Relaxed point defects in Mg2ZnS3 (Cmc21)

Each is one defect in a periodic cell, named by the atoms that it adds and removes. Nearby atoms may have rearranged, and its site needn't be the most stable one. Unless it was free, the lattice is the bulk crystal's, which may come from another functional.

Mg in place of one S atom (Mg25S35Zn12, charge -4), loosely relaxed in r2SCAN:
72
Lattice="11.8692 0 0 0 0 -12.7724 5.9346 10.2759 -6.3862" pbc="T T T"
S 6.045 7.662 -16.777
S 10.135 7.855 -16.726
S 13.948 8.108 -16.624
Mg 13.867 5.807 -15.959
Mg 8.075 8.962 -16.023
Zn 11.986 9.143 -16.009
Zn 5.866 5.564 -15.93
Mg 9.911 5.596 -15.93
Mg 16.955 9.771 -15.809
S 12.062 2.419 -13.737
S 4.053 2.189 -13.61
S 5.88 5.673 -13.57
S 11.908 9.201 -13.606
S 9.935 5.607 -13.501
S 13.819 5.727 -13.496
S 7.909 8.848 -13.467
S 16.022 9.174 -13.529
S 7.929 2.19 -13.441
Zn 6 1.149 -12.767
Mg 3.915 4.469 -12.752
Mg 7.872 4.482 -12.753
Zn 11.903 4.515 -12.788
Mg 9.992 7.935 -12.753
Mg 13.944 8.079 -12.834
Zn 5.949 7.883 -12.736
Mg 2.072 1.052 -12.6
Mg 10.95 0.951 -12.122
S 11.744 4.838 -10.454
S 5.741 1.052 -10.43
S 5.863 7.909 -10.385
Zn 1.312 0.897 -10.26
S 3.953 4.561 -10.311
S 7.758 4.668 -10.291
S 9.968 8.115 -10.323
S 13.861 8.088 -10.34
S 9.584 1.369 -10.169
Mg 3.508 2.05 -9.787
Mg 7.852 9.19 -9.726
Zn 5.816 5.73 -9.551
Mg 13.814 5.733 -9.581
Mg 7.558 2.338 -9.516
Mg 11.643 2.605 -9.483
Mg 9.765 5.836 -9.537
Zn 11.922 9.157 -9.546
Mg 15.873 9.196 -9.459
Mg 1.711 1.039 -7.555
S 7.889 9.023 -7.295
S 3.945 2.213 -7.234
S 5.873 5.739 -7.201
S 11.943 9.187 -7.201
S 7.726 2.265 -7.066
S 9.869 5.738 -7.1
S 13.775 5.779 -7.112
S 11.665 2.558 -7.024
S 16.026 9.187 -7.023
Zn 5.793 1.124 -6.373
Mg 3.892 4.49 -6.424
Mg 9.918 8.074 -6.372
Mg 9.823 1.202 -6.337
Mg 7.841 4.579 -6.337
Zn 11.838 4.706 -6.283
Zn 6.026 7.948 -6.318
Mg 13.96 8.114 -6.248
S 1.848 1.143 -4.194
S 5.901 1.058 -4.013
S 3.94 4.508 -3.963
S 11.923 4.55 -3.969
S 9.913 1.195 -3.9
S 7.855 4.5 -3.895
Mg 3.822 2.163 -3.276
Zn 11.939 2.285 -3.279
Mg 7.861 2.208 -3.061

Mg in place of one S atom (Mg25S35Zn12, charge +3, atomic moments summing to 0.3 μB), relaxed in r2SCAN:
72
Lattice="11.8692 0 0 0 0 -12.7724 5.9346 10.2759 -6.3862" pbc="T T T"
S 5.923 7.91 -16.782
S 9.911 8.023 -16.684
S 13.762 7.953 -16.733
Zn 11.855 9.084 -15.973
Mg 15.818 9.068 -16.005
Zn 5.929 5.732 -15.93
Mg 9.858 5.707 -15.904
Mg 13.858 5.685 -15.881
Mg 7.856 9.101 -15.918
S 7.789 2.249 -13.564
S 5.922 5.782 -13.591
S 15.907 9.126 -13.551
S 11.805 9.218 -13.638
S 9.944 5.651 -13.453
S 7.813 9.094 -13.472
S 4.048 2.248 -13.434
S 11.849 2.325 -13.398
S 13.807 5.696 -13.43
Mg 9.74 1.039 -12.87
Zn 5.962 1.047 -12.788
Mg 2.047 1.088 -12.795
Mg 7.861 4.558 -12.764
Zn 11.882 4.632 -12.778
Mg 13.808 8.076 -12.837
Mg 4.003 4.581 -12.723
Zn 5.911 7.936 -12.734
Mg 9.883 7.987 -12.743
Zn 11.752 2.231 -10.871
S 6.038 0.976 -10.45
S 9.867 1.117 -10.408
S 5.894 7.891 -10.4
S 13.755 8.208 -10.397
S 11.932 4.472 -10.276
S 3.965 4.578 -10.254
S 7.825 4.591 -10.316
S 9.921 7.992 -10.298
S 1.899 1.26 -10.219
Mg 13.877 5.939 -9.775
Mg 4.162 2.205 -9.734
Mg 7.894 2.288 -9.586
Mg 15.852 9.138 -9.579
Zn 11.78 9.199 -9.588
Zn 5.928 5.724 -9.535
Mg 9.865 5.674 -9.548
Mg 7.859 9.037 -9.509
Mg 13.428 3.223 -8.452
S 3.828 2.295 -7.241
S 13.765 5.527 -7.247
S 5.932 5.765 -7.204
S 15.856 9.002 -7.152
S 11.845 9.152 -7.25
S 7.777 2.263 -7.133
S 9.964 5.602 -7.094
S 7.83 9.052 -7.067
Zn 5.874 1.096 -6.408
Mg 9.895 7.969 -6.356
Mg 13.794 7.964 -6.406
Mg 9.66 1.042 -6.28
Mg 4.02 4.589 -6.32
Mg 7.868 4.583 -6.332
Zn 5.911 7.932 -6.339
Zn 11.851 4.735 -6.167
Mg 2.061 1.006 -6.147
S 5.837 1.097 -4.077
S 9.946 1.22 -3.892
S 11.867 4.486 -3.905
S 4.008 4.597 -3.9
S 7.835 4.608 -3.91
S 1.891 1.15 -3.764
Mg 7.81 2.283 -3.221
Mg 3.964 2.301 -3.1
Zn 11.851 2.292 -3.135

Mg in place of one S atom (Mg25S35Zn12, charge +1, atomic moments summing to 0.4 μB), relaxed in r2SCAN:
72
Lattice="11.8692 0 0 0 0 -12.7724 5.9346 10.2759 -6.3862" pbc="T T T"
S 5.93 7.915 -16.781
S 13.787 8.046 -16.688
S 9.943 8.075 -16.673
Mg 9.897 5.723 -15.978
Mg 13.824 5.704 -15.982
Zn 5.934 5.722 -15.942
Mg 7.866 9.109 -15.917
Mg 15.857 9.098 -15.93
Zn 11.873 9.167 -15.925
S 5.936 5.78 -13.6
S 11.892 9.219 -13.589
S 4.045 2.269 -13.504
S 7.82 2.268 -13.522
S 11.864 2.343 -13.45
S 9.954 5.675 -13.509
S 13.819 5.7 -13.511
S 7.886 9.008 -13.484
S 15.921 9.121 -13.49
Mg 2.075 1.093 -12.817
Mg 9.766 1.053 -12.836
Mg 7.887 4.592 -12.757
Zn 11.893 4.697 -12.799
Mg 13.859 8.046 -12.759
Zn 5.938 1.115 -12.733
Mg 3.996 4.592 -12.747
Zn 5.94 7.952 -12.745
Mg 9.957 8 -12.738
Zn 11.817 2.29 -11.104
S 5.939 1.081 -10.385
S 5.937 7.904 -10.394
S 1.859 1.241 -10.262
S 9.958 1.199 -10.311
S 11.868 4.479 -10.322
S 4.014 4.605 -10.3
S 7.854 4.603 -10.31
S 9.971 8.029 -10.292
S 13.776 8.031 -10.312
Mg 15.846 9.096 -9.582
Mg 4.008 2.298 -9.533
Mg 7.873 2.303 -9.524
Zn 5.936 5.729 -9.545
Mg 9.859 5.727 -9.503
Mg 13.877 5.739 -9.518
Mg 7.896 9.083 -9.547
Zn 11.873 9.175 -9.541
Mg 12.046 2.539 -8.352
S 5.909 5.75 -7.206
S 11.876 9.222 -7.196
S 3.946 2.202 -7.091
S 7.942 2.22 -7.081
S 13.747 5.64 -7.093
S 9.889 5.749 -7.081
S 15.87 9.037 -7.132
S 7.822 9.074 -7.096
Zn 5.95 1.132 -6.379
Mg 10.121 1.193 -6.352
Zn 11.747 4.387 -6.444
Mg 3.939 4.555 -6.371
Mg 7.887 4.575 -6.371
Mg 13.804 7.96 -6.366
Mg 1.865 1.033 -6.31
Zn 5.914 7.923 -6.35
Mg 9.909 8.042 -6.345
S 5.935 1.07 -4.029
S 11.852 4.495 -4.02
S 1.915 1.164 -3.851
S 9.969 1.179 -3.887
S 4.015 4.609 -3.921
S 7.849 4.61 -3.923
Zn 11.87 2.322 -3.283
Mg 3.999 2.287 -3.19
Mg 7.881 2.286 -3.208

Mg in place of one S atom (Mg25S35Zn12, charge -1, atomic moments summing to 0.3 μB), relaxed in r2SCAN:
72
Lattice="11.8692 0 0 0 0 -12.7724 5.9346 10.2759 -6.3862" pbc="T T T"
S 5.879 7.912 -16.82
S 9.994 7.98 -16.762
S 13.798 7.996 -16.759
Mg 7.914 9.073 -16.114
Zn 5.883 5.725 -16.012
Mg 9.894 5.653 -16.034
Mg 13.774 5.651 -16.049
Zn 11.891 9.126 -16.004
Mg 15.814 9.165 -15.972
S 5.915 5.852 -13.662
S 7.792 9.249 -13.652
S 11.859 9.201 -13.662
S 7.82 2.281 -13.585
S 13.747 5.719 -13.589
S 9.871 5.765 -13.582
S 4.047 2.297 -13.451
S 15.88 9.221 -13.524
S 11.771 2.443 -13.417
Zn 5.929 8.073 -12.857
Mg 9.815 8.123 -12.857
Zn 5.963 1.099 -12.816
Mg 1.933 1.17 -12.841
Mg 7.854 4.608 -12.817
Mg 3.948 4.663 -12.834
Zn 11.79 4.692 -12.76
Mg 13.84 8.053 -12.816
Mg 9.827 1.158 -12.741
S 6.036 1.018 -10.49
S 11.786 4.611 -10.461
S 5.909 7.945 -10.475
S 7.797 4.602 -10.365
S 3.978 4.678 -10.404
S 13.748 8.044 -10.368
S 9.874 8.085 -10.39
S 1.996 1.16 -10.335
S 9.933 1.201 -10.325
Mg 4.099 2.304 -9.844
Mg 7.909 2.275 -9.552
Mg 13.768 5.708 -9.604
Zn 5.896 5.762 -9.613
Mg 9.836 5.759 -9.623
Mg 15.805 9.121 -9.604
Zn 11.819 9.168 -9.639
Mg 7.835 9.073 -9.503
Zn 11.531 2.585 -9.107
Mg 1.794 1.48 -7.773
S 4.139 2.276 -7.397
S 5.893 5.783 -7.264
S 11.854 9.197 -7.286
S 9.934 5.637 -7.19
S 13.741 5.634 -7.173
S 15.857 9.107 -7.151
S 7.89 2.227 -7.11
S 7.837 9.047 -7.052
Mg 11.853 4.016 -6.727
Zn 5.933 1.122 -6.475
Mg 3.92 4.516 -6.49
Mg 7.874 4.578 -6.458
Mg 10.153 1.351 -6.435
Zn 5.879 7.942 -6.384
Mg 9.927 7.942 -6.429
Mg 13.807 7.958 -6.443
Zn 12.857 1.919 -5.387
S 5.858 1.077 -4.098
S 11.831 4.405 -4.076
S 3.983 4.567 -4.009
S 7.803 4.609 -3.996
S 9.892 1.173 -3.888
S 1.834 1.189 -3.365
Mg 7.825 2.268 -3.269
Mg 3.975 2.291 -3.136
Zn 11.648 2.371 -2.917

Mg in place of one S atom (Mg25S35Zn12, charge -3, atomic moments summing to 0.4 μB), relaxed in r2SCAN:
72
Lattice="11.8692 0 0 0 0 -12.7724 5.9346 10.2759 -6.3862" pbc="T T T"
S 6.079 7.699 -16.793
S 10.101 7.915 -16.706
S 13.984 8.122 -16.619
Mg 13.892 5.803 -15.962
Zn 12 9.143 -15.999
Zn 5.903 5.588 -15.934
Mg 9.936 5.629 -15.93
Mg 8.043 8.918 -15.85
Mg 16.74 9.666 -15.891
S 12.008 2.45 -13.765
S 4.068 2.212 -13.608
S 5.91 5.689 -13.575
S 11.917 9.208 -13.605
S 9.951 5.632 -13.491
S 13.829 5.726 -13.497
S 16.024 9.161 -13.527
S 7.986 2.174 -13.442
S 7.926 8.853 -13.383
Zn 6.021 1.159 -12.774
Mg 3.945 4.493 -12.756
Mg 7.896 4.483 -12.757
Zn 11.91 4.547 -12.79
Mg 13.944 8.077 -12.829
Mg 2.001 1.166 -12.667
Zn 5.94 7.882 -12.708
Mg 10.029 7.941 -12.708
Mg 10.663 1.042 -12.285
S 5.741 1.038 -10.444
S 11.781 4.713 -10.438
S 5.873 7.898 -10.363
Zn 1.26 0.835 -10.284
S 3.948 4.527 -10.311
S 7.769 4.667 -10.298
S 9.987 8.084 -10.281
S 13.852 8.076 -10.342
S 9.48 1.336 -10.195
Mg 3.541 1.998 -9.807
Mg 7.869 9.188 -9.698
Mg 13.821 5.731 -9.588
Mg 7.495 2.371 -9.481
Mg 11.493 2.489 -9.489
Zn 5.819 5.712 -9.549
Mg 9.808 5.79 -9.536
Zn 11.928 9.163 -9.531
Mg 15.869 9.186 -9.48
Mg 1.752 1.015 -7.445
S 3.957 2.22 -7.248
S 5.892 5.75 -7.202
S 7.895 9.094 -7.249
S 11.949 9.199 -7.189
S 11.703 2.541 -7.071
S 9.887 5.738 -7.093
S 13.791 5.773 -7.123
S 7.741 2.273 -7.05
S 16.019 9.161 -7.04
Zn 5.802 1.125 -6.368
Mg 9.842 1.193 -6.351
Mg 3.913 4.501 -6.428
Mg 9.919 8.084 -6.37
Mg 7.856 4.589 -6.325
Zn 11.86 4.706 -6.309
Zn 6.047 7.963 -6.347
Mg 13.951 8.099 -6.254
S 1.873 1.15 -4.18
S 5.914 1.06 -4.01
S 3.981 4.534 -3.968
S 11.935 4.567 -3.992
S 9.931 1.192 -3.919
S 7.882 4.517 -3.883
Mg 3.852 2.186 -3.276
Zn 11.945 2.296 -3.318
Mg 7.885 2.214 -3.078

Zn in place of one S atom (Mg24S35Zn13, charge +2), relaxed in r2SCAN:
72
Lattice="11.8692 0 0 0 0 -12.7724 5.9346 10.2759 -6.3862" pbc="T T T"
S 5.927 7.935 -16.823
S 9.975 8.017 -16.72
S 13.792 8.037 -16.715
Zn 5.942 5.729 -15.967
Mg 9.924 5.674 -15.974
Mg 13.837 5.721 -15.954
Zn 11.889 9.138 -15.945
Mg 15.837 9.094 -15.933
Mg 7.913 8.792 -15.824
S 4.067 2.285 -13.552
S 11.867 2.362 -13.55
S 5.951 5.795 -13.626
S 11.879 9.207 -13.619
S 7.851 2.25 -13.503
S 9.962 5.677 -13.524
S 13.786 5.676 -13.51
S 7.851 9.119 -13.452
S 15.895 9.106 -13.505
Zn 5.947 1.094 -12.8
Mg 9.891 1.132 -12.801
Mg 3.984 4.607 -12.792
Mg 7.901 4.586 -12.782
Zn 11.876 4.58 -12.78
Zn 5.907 7.949 -12.751
Mg 9.946 7.998 -12.765
Mg 13.835 8.008 -12.771
Zn 1.606 1.316 -10.844
S 5.927 1.037 -10.44
S 11.883 4.494 -10.408
S 5.898 7.889 -10.42
S 9.976 1.155 -10.33
S 4.002 4.59 -10.333
S 7.853 4.588 -10.333
S 9.983 8.014 -10.33
S 13.784 8.02 -10.329
Mg 7.883 2.258 -9.608
Zn 5.942 5.717 -9.576
Mg 9.891 5.707 -9.577
Mg 13.841 5.719 -9.557
Mg 7.893 8.971 -9.616
Zn 11.887 9.149 -9.567
Mg 15.825 9.108 -9.574
Mg 4.216 2.38 -9.46
Zn 11.507 2.523 -9.363
S 7.845 2.246 -7.16
S 5.942 5.77 -7.238
S 11.878 9.202 -7.232
S 4.001 2.238 -7.076
S 11.882 2.35 -7.141
S 9.964 5.664 -7.134
S 13.784 5.672 -7.126
S 7.852 9.065 -7.138
S 15.892 9.09 -7.13
Zn 5.969 1.093 -6.376
Mg 9.872 1.143 -6.361
Mg 3.976 4.61 -6.386
Mg 7.9 4.574 -6.393
Zn 11.878 4.585 -6.355
Zn 5.916 7.948 -6.411
Mg 9.932 7.999 -6.405
Mg 13.832 8.003 -6.389
Mg 1.972 1.149 -6.284
S 5.988 1.049 -4.043
S 11.894 4.496 -4.016
S 4.022 4.648 -3.951
S 9.949 1.169 -3.92
S 7.856 4.61 -3.945
S 1.94 1.164 -3.76
Mg 4.119 2.344 -3.254
Mg 7.905 2.288 -3.178
Zn 11.767 2.361 -3.169
Mg 2.014 1.139 -1.189

Zn in place of one S atom (Mg24S35Zn13, charge +4), relaxed in r2SCAN:
72
Lattice="11.8692 0 0 0 0 -12.7724 5.9346 10.2759 -6.3862" pbc="T T T"
S 5.945 7.857 -16.802
S 13.766 7.931 -16.725
S 9.957 8.032 -16.648
Mg 15.835 8.973 -15.982
Mg 7.848 9.119 -16.039
Zn 11.922 9.139 -16.032
Zn 5.931 5.718 -15.895
Mg 9.871 5.739 -15.875
Mg 13.871 5.66 -15.845
S 12.045 9.267 -13.677
S 5.921 5.774 -13.558
S 7.78 9.159 -13.591
S 7.852 2.18 -13.469
S 4.054 2.251 -13.491
S 11.832 2.283 -13.531
S 15.909 8.995 -13.525
S 13.772 5.593 -13.392
S 9.94 5.727 -13.336
Mg 9.948 8.217 -13.03
Mg 9.858 0.973 -12.873
Zn 11.872 4.465 -12.862
Mg 2.028 1.122 -12.832
Zn 5.915 1.057 -12.791
Mg 7.813 4.493 -12.847
Mg 4.005 4.546 -12.686
Zn 5.967 7.925 -12.709
Mg 13.865 7.916 -12.717
Mg 9.874 5.995 -10.84
S 9.97 8.325 -10.552
S 5.865 1.029 -10.446
S 9.887 1.004 -10.425
S 1.943 1.186 -10.36
Zn 11.804 2.132 -10.387
S 5.994 7.88 -10.396
S 7.941 4.603 -10.307
S 13.77 7.956 -10.298
S 11.656 4.418 -10.177
S 4.021 4.622 -10.242
Mg 7.846 2.155 -9.787
Mg 3.982 2.295 -9.592
Mg 15.863 9.002 -9.575
Zn 11.931 9.174 -9.578
Zn 5.936 5.742 -9.493
Mg 13.791 5.65 -9.512
Mg 7.891 9.125 -9.536
Zn 9.733 4.171 -8.644
S 8.482 2.572 -7.425
S 11.905 9.175 -7.251
S 6.003 5.715 -7.179
S 15.92 8.952 -7.161
S 4.075 2.273 -7.126
S 13.796 5.568 -7.069
S 7.842 9.08 -7.113
S 9.988 5.771 -7.012
Zn 5.967 7.899 -6.361
Mg 13.856 7.956 -6.401
Zn 5.696 0.948 -6.252
Mg 4.038 4.6 -6.281
Mg 9.915 8.14 -6.344
Mg 9.618 0.861 -6.229
Mg 2.33 0.95 -6.163
Mg 7.937 4.666 -6.182
Zn 11.89 5.121 -5.978
S 6.017 1.109 -4.028
S 9.977 1.106 -3.894
S 1.925 1.217 -3.852
S 4.033 4.598 -3.865
S 11.839 4.495 -3.823
S 7.876 4.575 -3.785
Mg 4.035 2.295 -3.133
Mg 7.959 2.253 -3.114
Zn 11.851 2.261 -3.137

Zn in place of one S atom (Mg24S35Zn13, charge -2), relaxed in r2SCAN:
72
Lattice="11.8692 0 0 0 0 -12.7724 5.9346 10.2759 -6.3862" pbc="T T T"
S 5.918 7.894 -16.801
S 13.742 8.049 -16.702
S 9.914 8.089 -16.708
Zn 5.957 5.707 -15.961
Mg 9.921 5.738 -16.032
Mg 13.854 5.712 -16.001
Mg 15.823 9.117 -15.988
Mg 7.844 9.185 -15.954
Zn 11.833 9.193 -15.95
S 11.868 2.418 -13.673
S 7.787 2.283 -13.608
S 5.955 5.724 -13.606
S 9.916 5.713 -13.588
S 13.835 5.675 -13.571
S 15.857 8.918 -13.555
S 11.855 9.208 -13.6
S 3.986 2.272 -13.482
S 7.873 9.058 -13.503
Mg 9.89 1.187 -13.028
Zn 11.866 4.629 -12.875
Mg 1.902 1.174 -12.76
Mg 7.932 4.567 -12.767
Zn 5.972 7.929 -12.806
Mg 13.78 7.964 -12.773
Zn 5.907 1.174 -12.724
Mg 3.972 4.589 -12.728
Mg 9.908 7.997 -12.746
S 9.683 1.018 -10.643
S 11.857 4.565 -10.599
S 5.847 1.119 -10.372
S 5.952 7.87 -10.441
S 1.76 1.203 -10.335
S 3.994 4.597 -10.279
S 7.88 4.568 -10.313
S 9.955 7.997 -10.29
S 13.767 8 -10.335
Zn 11.386 2.291 -9.638
Zn 5.95 5.692 -9.56
Mg 15.847 9.08 -9.649
Zn 11.871 9.153 -9.575
Mg 3.811 2.247 -9.543
Mg 7.9 2.23 -9.544
Mg 9.979 5.629 -9.517
Mg 13.754 5.647 -9.52
Mg 7.895 9.066 -9.534
Zn 11.879 2.556 -7.427
S 6.027 5.72 -7.216
S 16.001 9.121 -7.228
S 11.885 9.278 -7.216
S 7.962 2.145 -7.095
S 3.922 2.189 -7.088
S 10.047 5.734 -7.092
S 14.053 5.973 -7.119
S 7.859 9.099 -7.096
Mg 10.22 0.946 -6.428
Zn 5.928 1.154 -6.415
Mg 4.007 4.546 -6.415
Mg 8.046 4.528 -6.447
Zn 12.296 4.565 -6.434
Zn 5.967 7.916 -6.382
Mg 9.934 8.025 -6.384
Mg 13.915 8.221 -6.355
Mg 1.691 1.117 -6.204
S 5.916 1.059 -4.045
S 7.871 4.607 -3.99
S 11.895 4.556 -4.009
S 9.948 1.153 -3.921
S 4.043 4.588 -3.949
S 1.957 1.128 -3.78
Mg 7.887 2.271 -3.285
Zn 11.883 2.343 -3.26
Mg 3.992 2.274 -3.159

Zn in place of one S atom (Mg24S35Zn13, charge -4), relaxed in r2SCAN:
72
Lattice="11.8692 0 0 0 0 -12.7724 5.9346 10.2759 -6.3862" pbc="T T T"
S 5.981 7.884 -16.816
S 13.778 8.066 -16.694
S 9.944 8.144 -16.642
Mg 9.931 5.756 -16.081
Zn 6.038 5.679 -16.012
Mg 13.898 5.734 -16.017
Mg 15.876 9.137 -15.979
Mg 7.87 9.188 -15.895
Zn 11.874 9.278 -15.931
S 11.85 2.424 -13.706
S 4.034 2.291 -13.551
S 7.829 2.285 -13.6
S 6.001 5.743 -13.64
S 9.914 5.72 -13.615
S 13.863 5.679 -13.585
S 11.747 9.135 -13.575
S 15.79 8.95 -13.518
S 7.764 9.187 -13.466
Mg 9.908 1.114 -13.006
Mg 1.92 1.235 -12.879
Zn 11.869 4.644 -12.873
Mg 4.017 4.603 -12.761
Zn 5.919 7.953 -12.808
Mg 13.725 7.962 -12.758
Zn 5.98 1.202 -12.658
Mg 7.969 4.557 -12.74
Mg 9.779 7.988 -12.708
S 10.011 1.007 -10.628
S 12.024 4.499 -10.613
S 2.107 1.114 -10.501
S 5.943 7.846 -10.439
S 6.124 1.183 -10.328
S 7.979 4.55 -10.316
S 4.098 4.614 -10.312
S 9.926 7.856 -10.257
S 13.74 8 -10.312
Mg 7.908 9.132 -9.699
Mg 4.055 2.252 -9.579
Mg 15.84 9.014 -9.603
Zn 12.037 2.137 -9.463
Mg 13.846 5.642 -9.539
Zn 6.087 5.658 -9.535
Zn 11.76 9.087 -9.549
Mg 8.567 2.359 -9.19
Mg 10.15 5.22 -9.207
Zn 10.865 2.847 -7.593
S 3.717 2.239 -7.156
S 6.184 5.652 -7.197
S 15.968 9.012 -7.188
S 7.792 9.198 -7.234
S 11.913 9.318 -7.19
S 13.993 5.819 -7.107
S 7.544 1.999 -6.954
S 10.056 6.069 -6.921
Mg 1.142 1.595 -6.724
Mg 8.439 4.276 -6.525
Mg 4.098 4.558 -6.466
Zn 5.566 1.066 -6.365
Zn 12.05 4.446 -6.415
Zn 6.021 7.858 -6.423
Mg 13.865 8.083 -6.364
Mg 9.813 1.041 -6.281
Mg 9.862 8.309 -6.311
S 1.819 1.191 -4.073
S 5.769 1.006 -3.991
S 7.927 4.548 -4.032
S 4.081 4.599 -3.982
S 11.926 4.578 -3.95
S 9.861 1.091 -3.78
Mg 7.778 2.234 -3.282
Zn 11.829 2.343 -3.284
Mg 3.837 2.27 -3.242

Zn in place of one S atom (Mg24S35Zn13, charge +3, atomic moments summing to 0.2 μB), relaxed in r2SCAN:
72
Lattice="11.8692 0 0 0 0 -12.7724 5.9346 10.2759 -6.3862" pbc="T T T"
S 5.945 7.853 -16.81
S 9.951 8.007 -16.669
S 13.775 7.959 -16.701
Mg 7.859 9.085 -15.997
Zn 11.892 9.134 -16.021
Zn 5.928 5.711 -15.9
Mg 9.9 5.719 -15.868
Mg 13.86 5.672 -15.851
Mg 15.853 8.98 -15.939
S 11.979 9.27 -13.668
S 5.926 5.767 -13.562
S 7.784 9.175 -13.562
S 7.864 2.163 -13.505
S 4.034 2.255 -13.507
S 11.857 2.309 -13.536
S 15.933 9.076 -13.499
S 13.773 5.662 -13.39
S 9.951 5.731 -13.322
Mg 9.898 1 -12.869
Mg 7.83 4.478 -12.868
Mg 9.911 8.24 -12.93
Mg 2.012 1.117 -12.82
Zn 5.91 1.079 -12.802
Zn 11.909 4.475 -12.791
Mg 3.987 4.559 -12.707
Zn 5.965 7.937 -12.739
Mg 13.874 8.021 -12.714
Mg 9.875 5.94 -10.812
S 5.857 1.03 -10.451
S 9.978 8.257 -10.467
S 9.91 1.007 -10.413
S 5.988 7.859 -10.407
S 1.959 1.152 -10.348
S 4.019 4.608 -10.259
S 7.929 4.555 -10.315
S 13.778 7.965 -10.29
S 11.694 4.407 -10.197
Zn 11.833 2.106 -10.116
Mg 7.847 2.106 -9.738
Mg 3.98 2.289 -9.56
Mg 15.873 9.042 -9.612
Mg 7.88 9.144 -9.581
Zn 11.938 9.173 -9.557
Zn 5.932 5.727 -9.498
Mg 13.803 5.659 -9.511
Zn 9.678 4.113 -8.61
S 8.466 2.514 -7.386
S 6.009 5.706 -7.178
S 15.92 8.971 -7.176
S 11.901 9.18 -7.23
S 3.954 2.261 -7.109
S 13.804 5.593 -7.069
S 7.848 9.075 -7.14
S 10.015 5.72 -7.017
Mg 10.193 1.107 -6.375
Mg 1.849 1.204 -6.365
Zn 5.966 7.906 -6.376
Mg 13.857 7.969 -6.38
Mg 9.915 8.1 -6.367
Mg 4.028 4.583 -6.298
Zn 5.57 0.937 -6.231
Mg 7.946 4.635 -6.182
Zn 11.915 4.886 -6.056
S 5.981 1.1 -4.018
S 10.008 1.125 -3.942
S 1.922 1.203 -3.927
S 4.026 4.601 -3.872
S 11.859 4.475 -3.837
S 7.881 4.571 -3.781
Mg 7.972 2.221 -3.172
Mg 3.989 2.278 -3.165
Zn 11.883 2.236 -3.126

Zn in place of one S atom (Mg24S35Zn13, charge -1, atomic moments summing to 0.4 μB), relaxed in r2SCAN:
72
Lattice="11.8692 0 0 0 0 -12.7724 5.9346 10.2759 -6.3862" pbc="T T T"
S 5.92 7.903 -16.814
S 13.735 8.023 -16.72
S 9.914 8.066 -16.707
Zn 5.96 5.714 -15.971
Mg 9.904 5.74 -15.976
Mg 15.808 9.087 -16.008
Mg 7.851 9.168 -15.958
Zn 11.835 9.185 -15.969
Mg 13.877 5.721 -15.931
S 7.793 2.272 -13.62
S 11.854 2.388 -13.637
S 5.964 5.755 -13.619
S 15.866 8.964 -13.566
S 11.847 9.211 -13.617
S 3.993 2.272 -13.489
S 9.922 5.722 -13.533
S 13.812 5.671 -13.502
S 7.839 9.167 -13.494
Mg 9.87 1.162 -12.991
Zn 5.91 1.146 -12.76
Mg 1.922 1.15 -12.777
Mg 7.92 4.563 -12.772
Zn 11.849 4.593 -12.807
Zn 5.977 7.948 -12.801
Mg 9.876 8.038 -12.753
Mg 13.784 7.986 -12.775
Mg 3.99 4.595 -12.737
S 9.681 1.022 -10.6
S 11.852 4.475 -10.504
S 5.833 1.099 -10.409
S 5.954 7.889 -10.447
S 1.781 1.185 -10.347
S 4.004 4.604 -10.291
S 7.872 4.579 -10.317
S 9.956 8 -10.297
S 13.769 8.01 -10.338
Zn 11.463 2.158 -9.673
Mg 15.852 9.103 -9.672
Mg 7.843 2.24 -9.585
Mg 3.833 2.258 -9.573
Zn 5.946 5.711 -9.571
Mg 13.774 5.663 -9.558
Zn 11.87 9.154 -9.575
Mg 9.963 5.646 -9.534
Mg 7.898 9.081 -9.549
Zn 11.847 2.625 -7.453
S 6.042 5.746 -7.229
S 15.981 9.107 -7.24
S 11.883 9.242 -7.224
S 3.966 2.236 -7.114
S 7.904 2.184 -7.133
S 10.118 5.628 -7.091
S 13.992 5.879 -7.125
S 7.887 9.075 -7.108
Mg 10.036 1.012 -6.513
Zn 5.921 1.132 -6.408
Mg 8.038 4.549 -6.436
Mg 4.043 4.584 -6.408
Zn 5.972 7.936 -6.397
Mg 9.953 7.957 -6.391
Mg 13.904 8.153 -6.385
Mg 1.834 1.25 -6.225
Zn 12.316 4.518 -6.219
S 5.917 1.06 -4.052
S 9.973 1.174 -4.007
S 7.877 4.61 -3.982
S 4.039 4.597 -3.943
S 11.903 4.563 -3.909
S 1.937 1.155 -3.81
Mg 7.9 2.268 -3.297
Mg 3.994 2.28 -3.159
Zn 11.868 2.336 -3.211
